Relaxed structures from a DFT study of these cases:
- tetrakis(dimethylamido)hafnium adsorbed on a full inhibitor layer of trichloro(propyl)silane (bound by Si(nPr)Cl3 + H* → SiC3H7Cl2* + HCl; 2.6 per nm²) on amorphous Si3N4 with 4.3 NH2 and 4.3 NH per nm²
- the reaction N-H* + Hf(NMe2)4 → N-Hf(NMe2)3* + HNMe2 (Hf(NMe2)4 = tetrakis(dimethylamido)hafnium) at a full inhibitor layer of trichloro(propyl)silane (bound by Si(nPr)Cl3 + H* → SiC3H7Cl2* + HCl; 2.6 per nm²) on amorphous Si3N4 with 4.3 NH2 and 4.3 NH per nm²
- the reaction N-[C3H7Cl2Si]* + Hf(NMe2)4 → N-Hf(NMe2)3* + [C3H7Cl2Si]NMe2 (Hf(NMe2)4 = tetrakis(dimethylamido)hafnium) at a full inhibitor layer of trichloro(propyl)silane (bound by Si(nPr)Cl3 + H* → SiC3H7Cl2* + HCl; 2.6 per nm²) on amorphous Si3N4 with 4.3 NH2 and 4.3 NH per nm²
- tetrakis(dimethylamido)hafnium adsorbed on a full inhibitor layer of trichloro(propyl)silane (bound by Si(nPr)Cl3 + H* → SiC3H7Cl2* + HCl; 2.6 per nm²), less one molecule per cell, on amorphous Si3N4 with 4.3 NH2 and 4.3 NH per nm²
- the reaction N-H* + Hf(NMe2)4 → N-Hf(NMe2)3* + HNMe2 (Hf(NMe2)4 = tetrakis(dimethylamido)hafnium) at a full inhibitor layer of trichloro(propyl)silane (bound by Si(nPr)Cl3 + H* → SiC3H7Cl2* + HCl; 2.6 per nm²), less one molecule per cell, on amorphous Si3N4 with 4.3 NH2 and 4.3 NH per nm²
- the reaction N-[C3H7Cl2Si]* + Hf(NMe2)4 → N-Hf(NMe2)3* + [C3H7Cl2Si]NMe2 (Hf(NMe2)4 = tetrakis(dimethylamido)hafnium) at a full inhibitor layer of trichloro(propyl)silane (bound by Si(nPr)Cl3 + H* → SiC3H7Cl2* + HCl; 2.6 per nm²), less one molecule per cell, on amorphous Si3N4 with 4.3 NH2 and 4.3 NH per nm²

They can include metastable forms and reference structures, such as a clean host or a free molecule. Learned potentials proposed many of the starting structures, and made any amorphous part.

A slab (C12Cl4H57HfN49Si33), relaxed in r2SCAN+rVV10 with the first 39 atoms held:
156
Lattice="10.7284 0 0 0.5929 10.8538 0 0 0 30" pbc="T T F"
H 2.188 4.547 6
H 5.754 2.33 6.18
H 10.494 4.261 6.169
H 3.997 7.335 6.398
H 6.981 8.052 6.417
H 3.483 2.948 6.589
H 6.258 10.457 6.727
H 5.228 4.859 6.786
Si 1.007 4.577 6.898
H 1.956 8.568 7.009
H 10.335 1.802 7.178
N 3.734 6.919 7.282
Si 5.192 1.868 7.478
N 3.711 2.662 7.536
N 8.811 6.255 7.483
H 2.967 10.382 7.474
N 5.474 0.144 7.553
H 8.732 0.884 7.606
H 11.187 8.916 7.608
N 0.959 6.191 7.706
Si 7.428 7.49 7.714
N 8.138 0.096 7.828
Si 4.791 5.75 7.882
Si 2.231 7.385 7.867
N 10.335 8.554 8.019
N 1.193 3.546 8.275
Si 10.277 6.88 8.401
N 3.258 10.443 8.433
Si 10.619 2.415 8.501
N 6.178 6.616 8.522
Si 6.697 0.455 8.707
N 6.376 2.136 8.839
Si 2.889 3.427 8.774
Si 9.291 9.658 8.783
Si 8.696 4.95 8.914
N 7.897 8.588 8.904
N 9.094 3.269 8.985
N 3.942 4.813 9.137
N 2.371 7.853 9.543
Si 2.264 0.799 9.607
N 0.545 1.142 9.553
Si 3.474 9.261 9.637
Si 7.486 3.034 9.847
N 9.783 5.987 9.79
N 7.282 4.755 9.911
N 3.091 2.261 9.988
N 4.979 8.643 9.973
Si 6.628 8.936 10.016
Si 6.413 6.213 10.228
N 7.11 10.537 10.336
N 9.656 10.522 10.294
Si 3.923 5.077 10.825
N 3.395 10.567 10.811
Si 10.537 0.257 10.879
Si 2.003 7.063 11.111
N 4.994 6.274 11.225
N 6.915 7.661 11.19
N 2.305 5.332 11.285
N 7.757 2.462 11.473
Si 10.018 5.771 11.452
Si 8.445 10.291 11.481
Si 3.649 2.447 11.614
N 4.651 3.783 11.632
Si 4.801 7.953 11.613
N 0.969 9.658 11.582
N 10.482 4.121 11.773
N 0.415 7.037 11.77
N 3.084 8.016 12.127
N 4.723 1.255 12.217
N 10.467 1.347 12.244
Si 9.427 2.761 12.251
N 8.988 8.818 12.296
Si 4.324 10.715 12.278
Si 1.408 4.241 12.359
Si 10.647 8.556 12.39
Si 6.435 1.712 12.545
N 2.201 2.699 12.54
H 5.016 4.051 12.541
N 8.736 6.073 12.551
Si 7.873 7.537 12.653
N 5.206 9.298 12.67
Si 2.154 9.358 12.809
N 7.293 0.266 12.851
H 6.163 9.58 12.861
H 8.372 5.278 13.06
Si 1.245 1.402 13.228
N 2.889 10.834 13.318
H 8.135 10.777 13.769
N 9.06 3.165 13.897
N 0.885 8.768 13.877
N 6.285 2.657 13.989
N 1.251 4.817 13.98
H 6.167 8.118 14.038
H 7.14 3.207 14.146
H 0.835 5.734 14.098
N 7.055 7.625 14.134
H 9.751 3.81 14.267
H 8.986 2.383 14.54
H 2.087 4.791 14.551
H 4.435 7.038 14.58
N 0.813 1.718 14.857
H 0.557 2.679 15.043
H 3.326 3.087 15.019
H 8.446 5.48 15.191
Cl 4.957 0.181 15.344
Si 5.5 2.17 15.425
H 1.569 1.471 15.483
Si 0.609 8.824 15.527
C 4.129 6.934 15.623
H 3.432 6.087 15.681
Cl 9.337 9.452 15.761
C 4.013 3.167 15.873
H 4.355 4.209 15.908
H 3.533 7.824 15.893
H 9.791 4.956 16.193
C 8.705 5.127 16.201
H 2.636 10.018 16.215
H 8.207 4.165 16.345
Hf 7.156 7.471 16.279
Cl 0.646 6.957 16.411
H 0.565 0.061 16.509
N 5.264 6.752 16.497
C 1.619 9.929 16.618
H 1.366 3.636 16.721
Cl 6.824 2.218 17.016
H 3.001 1.722 17.115
C 3.314 2.77 17.177
N 8.307 6.101 17.189
C 2.113 3.648 17.517
H 4.837 9.166 17.594
H 2.41 4.688 17.659
H 4.496 5.274 17.814
C 4.857 6.311 17.819
N 6.903 8.847 17.787
H 4.035 2.808 18
C 1.642 9.535 18.098
H 4.047 6.938 18.223
H 2.188 8.595 18.222
C 5.672 9.456 18.236
H 5.733 10.555 18.226
H 1.629 3.311 18.436
H 8.913 8.708 18.416
H 0.621 9.338 18.442
C 8.648 5.721 18.534
H 5.694 6.364 18.519
H 8.224 10.334 18.546
C 8 9.26 18.644
H 9.738 5.626 18.658
H 3.302 10.81 18.667
H 8.202 4.753 18.805
H 1.123 0.702 18.878
C 2.269 10.617 18.966
H 8.292 6.47 19.243
H 5.429 9.156 19.269
H 7.755 9.072 19.701
H 2.275 10.328 20.019

A slab (C6Cl4H40N46Si33), relaxed in r2SCAN+rVV10 with the first 39 atoms held:
129
Lattice="10.7284 0 0 0.5929 10.8538 0 0 0 27.5" pbc="T T F"
H 2.188 4.547 6
H 5.754 2.33 6.18
H 10.494 4.261 6.169
H 3.997 7.335 6.398
H 6.981 8.052 6.417
H 3.483 2.948 6.589
H 6.258 10.457 6.727
H 5.228 4.859 6.786
Si 1.007 4.577 6.898
H 1.956 8.568 7.009
H 10.335 1.802 7.178
N 3.734 6.919 7.282
Si 5.192 1.868 7.478
N 3.711 2.662 7.536
N 8.811 6.255 7.483
H 2.967 10.382 7.474
N 5.474 0.144 7.553
H 8.732 0.884 7.605
H 11.187 8.916 7.608
N 0.959 6.191 7.706
Si 7.428 7.49 7.714
N 8.138 0.096 7.828
Si 4.791 5.75 7.882
Si 2.231 7.385 7.867
N 10.335 8.554 8.019
N 1.193 3.546 8.275
Si 10.277 6.88 8.401
N 3.258 10.443 8.433
Si 10.619 2.415 8.501
N 6.178 6.616 8.522
Si 6.697 0.455 8.707
N 6.376 2.136 8.839
Si 2.889 3.427 8.774
Si 9.291 9.658 8.783
Si 8.696 4.95 8.914
N 7.897 8.588 8.904
N 9.094 3.269 8.985
N 3.942 4.813 9.137
N 2.371 7.853 9.543
Si 2.267 0.796 9.62
N 0.543 1.137 9.557
Si 3.489 9.26 9.629
Si 7.498 3.028 9.835
N 9.791 5.972 9.783
N 7.274 4.739 9.891
N 3.077 2.267 10.007
N 4.981 8.623 10.004
Si 6.64 8.915 10.043
Si 6.426 6.199 10.218
N 7.098 10.532 10.345
N 9.641 10.525 10.315
Si 3.921 5.09 10.825
N 3.436 10.559 10.81
Si 10.528 0.267 10.887
Si 1.97 7.053 11.095
N 7.039 7.589 11.104
N 5.012 6.281 11.247
N 2.297 5.334 11.274
N 7.793 2.446 11.448
Si 10.029 5.738 11.436
Si 8.419 10.344 11.511
Si 3.647 2.455 11.639
N 4.644 3.79 11.612
Si 4.704 7.94 11.621
N 0.971 9.663 11.561
N 11.111 7.047 11.746
N 10.523 4.103 11.768
N 3.03 7.987 12.138
N 4.739 1.275 12.252
N 10.489 1.341 12.27
Si 9.451 2.767 12.259
Si 4.382 10.704 12.274
Si 1.432 4.256 12.397
Si 10.628 8.573 12.366
N 8.961 8.868 12.368
Si 6.446 1.769 12.533
H 5.047 4.062 12.502
N 8.715 6.014 12.498
N 2.226 2.708 12.609
Si 7.919 7.508 12.554
N 5.257 9.272 12.598
Si 2.146 9.368 12.796
N 7.368 0.382 12.899
Si 1.268 1.403 13.255
H 8.677 5.394 13.298
N 2.929 10.817 13.309
H 5.778 9.116 13.456
N 6.356 2.904 13.829
H 7.255 3.419 13.847
N 0.853 8.773 13.846
H 7.909 10.699 13.753
N 9.084 3.228 13.9
N 1.288 4.916 13.974
N 7.059 7.65 14.049
H 1.089 5.903 14.066
H 9.918 3.659 14.304
H 6.429 6.899 14.309
H 8.846 2.445 14.5
H 1.975 4.635 14.657
N 0.784 1.798 14.845
H 7.646 7.871 14.846
H 3.305 7.968 15.147
H 10.771 1.252 15.262
Si 5.607 3.14 15.319
Cl 4.503 4.909 15.253
H 1.537 1.921 15.508
Si 0.528 8.825 15.481
Cl 4.29 1.623 15.757
Cl 9.8 10.269 15.937
Cl 10.311 7.08 16.094
C 3.138 8.082 16.225
H 2.417 10.127 16.171
H 7.579 4.069 16.343
C 2.052 9.138 16.478
H 4.852 9.376 16.51
H 2.787 7.107 16.578
C 6.838 3.334 16.689
H 5.206 7.657 16.73
H 7.377 2.38 16.768
C 4.457 8.434 16.9
H 1.809 9.2 17.543
H 5.748 4.692 17.96
H 4.33 8.547 17.979
C 6.285 3.744 18.055
H 5.548 3.006 18.386
H 8.12 4.627 18.796
C 7.385 3.879 19.101
H 7.913 2.933 19.238
H 6.979 4.18 20.068

A slab (C14Cl4H64HfN50Si33), relaxed in r2SCAN+rVV10 with the first 39 atoms held:
166
Lattice="10.7284 0 0 0.5929 10.8538 0 0 0 30" pbc="T T F"
H 2.188 4.547 6
H 5.754 2.33 6.18
H 10.494 4.261 6.169
H 3.997 7.335 6.398
H 6.981 8.052 6.418
H 3.483 2.948 6.589
H 6.258 10.457 6.727
H 5.228 4.859 6.786
Si 1.007 4.577 6.898
H 1.956 8.568 7.009
H 10.335 1.802 7.178
N 3.734 6.919 7.282
Si 5.192 1.868 7.478
N 3.711 2.662 7.536
N 8.811 6.255 7.483
H 2.967 10.382 7.474
N 5.474 0.144 7.553
H 8.732 0.884 7.606
H 11.187 8.916 7.608
N 0.959 6.191 7.706
Si 7.428 7.49 7.714
N 8.138 0.096 7.828
Si 4.791 5.75 7.882
Si 2.231 7.385 7.867
N 10.335 8.554 8.019
N 1.193 3.546 8.275
Si 10.277 6.88 8.401
N 3.258 10.443 8.433
Si 10.619 2.415 8.501
N 6.178 6.616 8.522
Si 6.697 0.455 8.707
N 6.376 2.136 8.839
Si 2.889 3.427 8.774
Si 9.291 9.658 8.783
Si 8.696 4.95 8.914
N 7.897 8.588 8.904
N 9.094 3.269 8.985
N 3.942 4.813 9.137
N 2.371 7.853 9.543
Si 2.263 0.794 9.619
N 0.541 1.145 9.566
Si 3.482 9.258 9.629
Si 7.501 3.03 9.841
N 9.811 5.953 9.782
N 7.28 4.747 9.906
N 3.073 2.264 10.001
N 4.976 8.624 9.996
Si 6.633 8.922 10.036
Si 6.419 6.206 10.215
N 7.101 10.532 10.338
N 9.643 10.532 10.31
Si 3.919 5.088 10.825
N 3.42 10.552 10.811
Si 10.526 0.272 10.893
Si 1.965 7.051 11.097
N 7.014 7.602 11.113
N 5.01 6.279 11.248
N 2.291 5.328 11.271
Si 10.029 5.737 11.446
N 7.804 2.477 11.465
Si 8.421 10.343 11.501
Si 3.662 2.446 11.623
N 4.645 3.79 11.603
Si 4.71 7.942 11.618
N 0.975 9.667 11.556
N 10.506 4.105 11.836
N 11.105 7.048 11.752
N 3.032 7.984 12.132
N 4.743 1.259 12.214
N 10.488 1.339 12.293
Si 9.423 2.74 12.292
Si 4.383 10.706 12.263
Si 1.436 4.257 12.409
Si 10.642 8.578 12.374
N 8.976 8.864 12.354
H 5.138 4.023 12.459
N 8.739 6.041 12.533
Si 6.459 1.786 12.576
N 2.237 2.713 12.598
Si 7.919 7.536 12.552
N 5.245 9.273 12.6
Si 2.156 9.371 12.787
N 7.383 0.379 12.879
H 8.18 5.263 12.859
Si 1.291 1.412 13.255
N 2.928 10.825 13.312
H 5.798 9.128 13.441
N 0.879 8.774 13.843
H 7.982 10.723 13.751
N 6.237 2.829 13.887
N 9.055 3.096 14.009
N 1.388 4.9 14.007
N 7.061 7.689 14.043
H 9.265 4.093 14.114
H 5.264 2.775 14.187
H 0.898 5.775 14.155
H 6.444 6.928 14.303
H 9.871 2.673 14.501
H 2.277 4.949 14.49
H 5.204 5.022 14.65
H 5.415 0.468 14.828
N 0.807 1.865 14.838
H 7.682 7.855 14.829
H 1.377 2.541 15.326
H 0.395 1.195 15.471
Si 0.525 8.953 15.464
Hf 7.373 2.903 15.692
C 5.24 5.219 15.724
Cl 9.787 10.415 15.744
C 5.6 0.245 15.879
H 5.234 6.311 15.879
H 6.665 10.103 15.942
H 2.526 10.187 16.012
H 4.299 4.856 16.172
H 9.141 4.926 16.226
Cl 10.297 7.27 16.183
N 6.409 4.613 16.331
H 4.618 0.157 16.372
H 10.706 4.127 16.429
H 2.681 8.49 16.403
N 6.411 1.269 16.501
C 2.005 9.351 16.498
C 9.7 4.236 16.869
N 8.997 2.974 17.001
H 2.637 3.664 17.347
H 10.738 1.949 17.636
H 4.038 2.605 17.588
C 6.531 5.087 17.701
H 6.672 6.179 17.731
H 9.821 4.747 17.836
C 6.517 0.993 17.922
C 9.689 2.126 17.937
H 9.206 1.155 18.028
C 3.084 2.932 18.02
C 1.742 9.659 17.974
H 7.093 0.075 18.12
H 2.411 2.066 18.076
H 1.126 10.559 18.051
H 7.381 4.62 18.2
H 5.625 4.862 18.288
Cl 2.379 6.2 18.275
H 3.63 10.664 18.338
H 5.521 0.842 18.365
H 1.159 8.849 18.423
H 7.003 1.816 18.451
H 3.647 8.943 18.711
C 3.036 9.846 18.754
H 9.737 2.585 18.937
N 3.296 3.519 19.333
H 4.961 7.017 19.364
H 2.842 10.071 19.805
Si 2.549 4.933 19.889
H 4.805 2.202 19.973
C 3.825 2.565 20.297
H 6.431 7.195 20.318
H 3.159 1.7 20.41
C 5.347 7.091 20.382
Cl 0.601 4.635 20.548
H 5.417 4.978 20.783
H 4.944 8.005 20.825
C 4.96 5.875 21.213
H 3.947 3.029 21.276
C 3.441 5.686 21.334
H 2.952 6.643 21.55
H 3.197 5.045 22.189
H 5.382 5.979 22.217

A slab (C9Cl2H51HfN49Si32), relaxed in r2SCAN+rVV10 with the first 39 atoms held:
144
Lattice="10.7284 0 0 0.5929 10.8538 0 0 0 30" pbc="T T F"
H 2.188 4.547 6
H 5.754 2.33 6.18
H 10.494 4.261 6.169
H 3.997 7.335 6.398
H 6.981 8.052 6.417
H 3.483 2.948 6.589
H 6.258 10.457 6.727
H 5.228 4.859 6.786
Si 1.007 4.577 6.898
H 1.956 8.568 7.009
H 10.335 1.802 7.178
N 3.734 6.919 7.282
Si 5.192 1.868 7.478
N 3.711 2.662 7.536
N 8.811 6.255 7.483
H 2.967 10.382 7.474
N 5.474 0.144 7.553
H 8.732 0.884 7.606
H 11.187 8.916 7.608
N 0.959 6.191 7.706
Si 7.428 7.49 7.714
N 8.138 0.096 7.828
Si 4.791 5.75 7.882
Si 2.231 7.385 7.867
N 10.335 8.554 8.019
N 1.193 3.546 8.275
Si 10.277 6.88 8.401
N 3.258 10.443 8.433
Si 10.619 2.415 8.501
N 6.178 6.616 8.522
Si 6.697 0.455 8.707
N 6.376 2.136 8.839
Si 2.889 3.427 8.774
Si 9.291 9.658 8.783
Si 8.696 4.95 8.914
N 7.897 8.588 8.904
N 9.094 3.269 8.985
N 3.942 4.813 9.137
N 2.371 7.853 9.543
Si 2.261 0.795 9.62
N 0.538 1.143 9.568
Si 3.482 9.259 9.632
Si 7.501 3.031 9.839
N 9.81 5.956 9.78
N 7.279 4.746 9.902
N 3.069 2.266 10.005
N 4.978 8.634 10.017
Si 6.638 8.916 10.042
Si 6.421 6.206 10.215
N 7.1 10.53 10.34
N 9.642 10.524 10.311
Si 3.918 5.087 10.825
N 3.415 10.554 10.812
Si 10.52 0.269 10.894
Si 1.963 7.048 11.099
N 7.024 7.595 11.11
N 5.009 6.277 11.241
N 2.287 5.327 11.264
Si 10.024 5.735 11.441
N 7.805 2.481 11.461
Si 8.418 10.331 11.501
Si 3.659 2.443 11.629
N 4.635 3.791 11.613
Si 4.713 7.933 11.63
N 0.969 9.666 11.568
N 10.511 4.099 11.801
N 11.101 7.043 11.762
N 3.03 7.978 12.14
N 4.745 1.255 12.211
N 10.474 1.339 12.294
Si 9.423 2.753 12.28
Si 4.384 10.703 12.259
Si 1.433 4.25 12.398
Si 10.634 8.574 12.382
N 8.968 8.857 12.354
H 5.131 4.023 12.469
N 8.724 6.019 12.524
Si 6.465 1.783 12.573
N 2.229 2.702 12.607
Si 7.913 7.522 12.567
N 5.262 9.27 12.607
H 8.142 5.234 12.794
Si 2.154 9.365 12.794
N 7.382 0.372 12.874
Si 1.278 1.398 13.25
N 2.933 10.817 13.314
H 5.572 9.077 13.552
H 8.088 10.779 13.77
N 6.249 2.829 13.875
N 0.871 8.773 13.855
N 9.07 3.185 13.993
H 9.352 4.17 14.039
N 1.361 4.907 13.986
H 1.016 5.852 14.094
N 7.079 7.589 14.072
H 5.292 2.713 14.204
H 9.857 2.735 14.501
H 2.185 4.791 14.56
H 7.062 6.711 14.594
H 7.413 8.313 14.698
N 0.756 1.817 14.83
H 4.934 4.899 14.874
H 5.664 0.489 15.189
H 0.217 1.157 15.377
H 1.397 2.328 15.417
Si 0.554 8.895 15.49
H 5.107 6.478 15.642
Hf 7.368 3.204 15.657
C 5.257 5.398 15.79
Cl 9.743 10.28 15.838
H 10.137 4.483 16.134
N 6.655 5.096 16.082
H 2.395 10.332 16.075
C 5.385 0.759 16.21
H 4.287 0.885 16.227
Cl 10.474 7.147 16.234
H 2.819 8.648 16.26
C 2.033 9.381 16.488
N 6.072 1.954 16.634
H 4.591 5.087 16.611
H 6.207 10.754 16.861
N 8.946 2.972 17.014
C 10.091 3.854 17.027
H 7.057 6.974 16.976
H 0.315 3.3 17.074
C 7.108 5.898 17.206
H 8.139 5.663 17.465
H 10.085 4.526 17.903
C 5.681 2.329 17.98
H 4.601 2.534 18.045
C 1.83 9.488 18
H 8.211 1.339 18.111
H 9.976 1.465 18.085
C 9.039 2.047 18.123
H 6.486 5.735 18.101
H 0.987 10.154 18.211
H 6.213 3.228 18.305
H 2.743 0.153 18.362
H 1.552 8.509 18.4
H 3.936 9.356 18.508
H 5.905 1.536 18.71
C 3.077 10.003 18.708
H 9.035 2.571 19.093
H 2.935 10.047 19.789

A molecule (C5Cl2H13NSi), relaxed in r2SCAN+rVV10:
22
C5Cl2H13NSi
Si -1.262 0.23 -0.543
C 2.056 2.363 0.972
C 1.259 1.388 0.115
C -0.226 1.366 0.489
H 1.992 2.097 2.029
H 1.673 3.38 0.864
H 3.111 2.37 0.691
H 1.362 1.655 -0.941
H 1.679 0.382 0.211
H -0.659 2.367 0.383
H -0.356 1.104 1.545
Cl -3.218 0.361 0.132
Cl -1.294 0.888 -2.491
C -0.223 -1.96 0.705
N -0.683 -1.366 -0.541
C -1.147 -2.363 -1.491
H -1.018 -2.525 1.209
H 0.605 -2.648 0.505
H 0.137 -1.195 1.392
H -1.99 -2.943 -1.092
H -0.336 -3.06 -1.723
H -1.463 -1.889 -2.418

A slab (C14Cl4H64HfN50Si33), relaxed in r2SCAN+rVV10 with the first 39 atoms held:
166
Lattice="10.7284 0 0 0.5929 10.8538 0 0 0 30" pbc="T T F"
H 2.188 4.547 6
H 5.754 2.33 6.18
H 10.494 4.261 6.169
H 3.997 7.335 6.398
H 6.981 8.052 6.418
H 3.483 2.948 6.589
H 6.258 10.457 6.727
H 5.228 4.859 6.786
Si 1.007 4.577 6.898
H 1.956 8.568 7.009
H 10.335 1.802 7.178
N 3.734 6.919 7.282
Si 5.192 1.868 7.478
N 3.711 2.662 7.536
N 8.811 6.255 7.483
H 2.967 10.382 7.474
N 5.474 0.144 7.553
H 8.732 0.884 7.606
H 11.187 8.916 7.608
N 0.959 6.191 7.706
Si 7.428 7.49 7.714
N 8.138 0.096 7.828
Si 4.791 5.75 7.882
Si 2.231 7.385 7.867
N 10.335 8.554 8.019
N 1.193 3.546 8.275
Si 10.277 6.88 8.401
N 3.258 10.443 8.433
Si 10.619 2.415 8.501
N 6.178 6.616 8.522
Si 6.697 0.455 8.707
N 6.376 2.136 8.839
Si 2.889 3.427 8.774
Si 9.291 9.658 8.783
Si 8.696 4.95 8.914
N 7.897 8.588 8.904
N 9.094 3.269 8.985
N 3.942 4.813 9.137
N 2.371 7.853 9.543
Si 2.264 0.794 9.618
N 0.541 1.141 9.562
Si 3.487 9.26 9.629
Si 7.496 3.03 9.836
N 9.799 5.963 9.787
N 7.273 4.741 9.889
N 3.08 2.261 9.995
N 4.979 8.624 10.004
Si 6.638 8.916 10.041
Si 6.426 6.201 10.219
N 7.098 10.531 10.342
N 9.639 10.525 10.315
Si 3.921 5.095 10.825
N 3.427 10.556 10.81
Si 10.523 0.268 10.89
Si 1.966 7.06 11.094
N 7.04 7.591 11.103
N 2.294 5.342 11.268
N 5.012 6.284 11.251
Si 10.033 5.736 11.447
N 7.783 2.456 11.454
Si 8.418 10.339 11.51
Si 3.649 2.449 11.621
N 4.635 3.793 11.613
Si 4.701 7.944 11.622
N 0.968 9.665 11.565
N 10.527 4.106 11.816
N 11.111 7.051 11.751
N 3.027 7.991 12.137
N 4.739 1.268 12.223
N 10.477 1.341 12.277
Si 9.44 2.767 12.274
Si 4.378 10.705 12.268
Si 1.462 4.262 12.399
Si 10.629 8.574 12.374
N 8.963 8.866 12.369
Si 6.441 1.76 12.527
H 5.034 4.04 12.513
N 8.711 6.014 12.499
N 2.219 2.694 12.574
Si 7.919 7.51 12.554
N 5.253 9.276 12.597
Si 2.145 9.372 12.799
N 7.36 0.375 12.891
Si 1.266 1.405 13.239
H 8.656 5.385 13.291
N 2.922 10.825 13.307
H 5.772 9.126 13.457
N 6.281 2.868 13.843
H 7.93 10.713 13.759
N 9.034 3.21 13.906
H 7.129 3.449 13.895
N 0.86 8.778 13.855
N 1.571 4.978 13.955
N 7.059 7.654 14.048
H 1.26 5.931 14.086
H 6.455 6.888 14.318
H 9.839 3.613 14.375
H 8.701 2.458 14.502
H 1.313 4.398 14.744
N 0.827 1.856 14.843
H 7.639 7.906 14.84
H 3.791 4.349 14.965
H 10.735 1.412 15.238
Si 5.572 2.74 15.38
H 1.591 1.768 15.504
Si 11.198 8.903 15.473
Cl 4.576 0.949 15.609
C 4.47 4.156 15.805
Cl 9.685 10.315 15.809
H 5.135 5.03 15.87
H 2.629 9.849 15.938
Cl 10.261 7.143 16.087
C 1.915 9.297 16.564
Cl 7.1 2.699 16.785
H 2.311 5.66 16.757
H 2.397 8.341 16.806
H 2.925 3.232 16.985
H 9.886 3.164 17.141
C 3.682 4.014 17.107
C 3.011 5.314 17.523
H 0.657 0.223 17.586
H 10.522 4.74 17.646
H 3.754 6.102 17.676
C 1.626 10.082 17.848
H 4.342 3.671 17.91
H 0.691 3.255 18.018
C 10.411 3.696 17.95
H 3.675 10.711 18.194
H 0.821 9.602 18.411
H 2.457 5.191 18.454
H 0.863 7.164 18.744
H 9.377 8.508 18.66
C 2.862 10.213 18.728
H 9.037 1.61 18.893
H 3.224 9.228 19.037
N 9.701 3.597 19.205
H 6.438 3.772 19.253
H 5.347 5.145 19.515
C 9.585 2.216 19.63
H 2.647 10.789 19.63
C 9.222 8.157 19.691
H 10.572 1.745 19.773
C 0.557 6.911 19.77
N 9.847 6.875 19.92
H 8.146 8.088 19.86
C 6.043 4.449 20.011
H 0.991 5.927 19.999
H 9.626 8.928 20.364
Hf 9.137 5.073 20.505
H 1.027 7.637 20.452
H 9.046 2.14 20.58
H 5.447 3.857 20.725
N 7.115 5.157 20.665
H 5.948 6.814 21.289
C 6.624 6.049 21.7
H 7.452 6.571 22.192
N 9.819 4.658 22.39
H 6.071 5.505 22.481
H 0.671 6.038 22.475
H 8.289 3.249 22.7
C 10.952 5.241 23.072
C 9.18 3.642 23.2
H 1.008 4.496 23.28
H 9.85 2.792 23.406
H 10.66 5.677 24.04
H 8.856 4.044 24.172
